Relaxed crystal structures

Al5O6(BO3) (Cmc21), relaxed in B3LYP:
{"group": "Cmc2_1", "cell": {"a": 5.678, "b": 15.135, "c": 7.733}, "sites": [["Al", "4a", 0, 0.0556, 0.0116], ["Al", "4a", 0, 0.2041, 0.3545], ["Al", "4a", 0, 0.2447, 0.0001], ["Al", "8b", 0.2478, 0.1166, 0.6904], ["B", "4a", 0, 0.4837, 0.4713], ["O", "4a", 0, 0.0455, 0.6206], ["O", "4a", 0, 0.1496, 0.1502], ["O", "4a", 0, 0.1714, 0.8171], ["O", "4a", 0, 0.3094, 0.2545], ["O", "4a", 0, 0.4538, 0.0975], ["O", "8b", 0.2107, 0.4511, 0.408], ["O", "8b", 0.243, 0.19, 0.4877]]}
